Relaxed surfaces of SrNi2Ge (R-3m)

Miller indices refer to the conventional cell with roughly a = 4.1 Å, c = 15.8 Å. A slab's termination, or an adsorbate's site, needn't be the most stable one. Unless it was free, the lattice is the bulk crystal's, which may come from another functional.

A (0001) slab (6 Ge, 12 Ni and 6 Sr atoms), relaxed in r2SCAN:
24
Lattice="4.0952 0 0 0 7.0931 0 0 0 31.1242" pbc="T T F"
Sr 0 0.002 7.972
Ni 2.048 5.947 9.953
Ni 0 2.351 10.074
Ge 2.048 1.193 10.343
Ge 0 4.738 10.32
Ni 2.048 3.567 10.508
Ni 0 7.092 10.747
Sr 0 2.386 12.949
Sr 2.048 5.89 12.942
Ni 2.048 1.182 15.225
Ni 0 4.73 15.225
Ge 0 0 15.562
Ge 2.048 3.547 15.562
Ni 0 2.363 15.899
Ni 2.048 5.911 15.899
Sr 2.048 1.203 18.182
Sr 0 4.707 18.175
Ni 0 0.001 20.377
Ni 2.048 3.527 20.617
Ge 0 2.355 20.804
Ge 2.048 5.9 20.781
Ni 0 4.742 21.05
Ni 2.048 1.146 21.171
Sr 0 7.091 23.153

A (0001) slab (3 Ge, 6 Ni and 3 Sr atoms), relaxed in r2SCAN with the first 4 atoms held:
12
Lattice="4.0952 0 0 -2.0476 3.5466 0 0 0 28.8377" pbc="T T F"
Sr 0 2.364 12.941
Ni 2.048 1.182 15.228
Ge 0 0 15.562
Ni 0 2.364 15.896
Sr 0 0 7.826
Ni 0 2.364 9.926
Ge 2.048 1.182 10.343
Ni 0 0 10.68
Sr 2.048 1.182 18.209
Ni 0 0 20.541
Ge 0 2.364 20.844
Ni 2.048 1.182 21.038

A (10-14) slab (6 Ge, 12 Ni and 6 Sr atoms), relaxed in r2SCAN:
24
Lattice="4.0952 0 0 0 7.0593 0 0 0 29.8741" pbc="T T F"
Ni 0 3.653 7.961
Sr 2.048 1.148 8.211
Ge 2.048 4.62 8.445
Ni 0 5.788 9.039
Ni 2.048 6.08 10.315
Sr 0 3.504 10.927
Ge 0 0.061 10.988
Ni 2.048 1.056 11.645
Ni 0 1.352 12.984
Ge 2.048 2.364 13.631
Sr 2.048 5.904 13.591
Ni 0 3.418 14.279
Ni 2.048 3.709 15.595
Ge 0 4.763 16.243
Sr 0 1.223 16.283
Ni 2.048 5.775 16.89
Ni 0 6.071 18.23
Ge 2.048 0.007 18.886
Sr 2.048 3.623 18.947
Ni 0 1.047 19.559
Ni 2.048 1.34 20.835
Ge 0 2.507 21.429
Sr 0 5.979 21.663
Ni 2.048 3.474 21.914

A (10-17) slab (14 Ge, 28 Ni and 14 Sr atoms), relaxed in r2SCAN:
56
Lattice="8.1904 0 0 -2.0476 9.7956 0 0 0 28.6838" pbc="T T F"
Sr 0.003 3.7 7.762
Ni 0.023 9.456 8.568
Ni 4.071 9.476 8.59
Ge 4.092 0.773 8.767
Ge 0.002 0.673 8.87
Ni 2.02 1.976 9.095
Ni 6.171 1.994 9.089
Sr 2.063 7.239 9.533
Sr 6.122 7.218 9.543
Ni 4.095 2.748 10.044
Ni 0.001 2.611 10.307
Ge 2.048 3.882 10.486
Ge 6.143 3.885 10.489
Ni 0 5.043 10.755
Ni 4.095 5.027 10.888
Sr 2.065 0.348 11.505
Sr 6.124 0.361 11.509
Ni 6.154 5.647 12.068
Ni 2.037 5.653 12.057
Ge -0.001 6.778 12.457
Ge 4.096 6.791 12.475
Ni 2.043 7.945 12.846
Ni 6.148 7.943 12.847
Sr 0.001 3.427 13.342
Sr 4.094 3.398 13.319
Ni -0.001 8.606 14.019
Ni 4.096 8.605 14.02
Ge 8.188 0.005 14.333
Ge 2.05 9.79 14.351
Ni 2.049 1.189 14.665
Ni 6.142 1.19 14.664
Sr 2.047 6.369 15.341
Sr 6.144 6.398 15.365
Ni 0.005 1.851 15.838
Ni 4.09 1.853 15.836
Ge 2.048 3.018 16.227
Ge 6.142 3.004 16.209
Ni 0.011 4.143 16.627
Ni 4.084 4.148 16.615
Sr -0.017 9.448 17.179
Sr 4.114 9.435 17.175
Ni 6.143 4.769 17.796
Ni 2.047 4.752 17.929
Ge -0.001 5.914 18.198
Ge 4.095 5.911 18.195
Ni 2.047 7.184 18.377
Ni 6.143 7.047 18.64
Sr 4.116 2.578 19.141
Sr -0.015 2.557 19.151
Ni 0.028 7.82 19.589
Ni 4.067 7.802 19.595
Ge 2.046 9.122 19.814
Ge 6.146 9.022 19.917
Ni 2.025 0.339 20.115
Ni 6.167 0.319 20.094
Sr 2.044 6.096 20.922

A (11-26) slab (7 Ge, 14 Ni and 7 Sr atoms), relaxed in r2SCAN:
28
Lattice="7.0593 0 0 -2.3757 6.6834 0 0 0 25.4926" pbc="T T F"
Sr -1.114 5.784 7.825
Ni 3.681 1.305 7.874
Ge 2.385 5.87 8.018
Ni 3.321 3.71 8.218
Ni 1.221 4.25 9.34
Ge 2.253 2.094 9.528
Sr 5.892 2.095 9.478
Ni 0.964 6.623 9.781
Ni 1.242 0.452 10.902
Sr 3.489 4.976 11.091
Ge -0.085 5.002 11.159
Ni 0.958 2.862 11.35
Ni -1.104 3.357 12.538
Ge -0.068 1.231 12.746
Sr 3.462 1.231 12.746
Ni -1.407 5.787 12.954
Ni 3.589 6.282 14.142
Ge 4.632 4.142 14.333
Sr 1.059 4.169 14.402
Ni 5.682 2.01 14.591
Ni 3.584 2.521 15.711
Sr 1.031 0.366 16.014
Ge 4.671 0.367 15.965
Ni 3.327 4.895 16.152
Ni 1.227 5.434 17.275
Ge 2.163 3.275 17.474
Ni 3.243 1.156 17.619
Sr 5.662 3.361 17.668
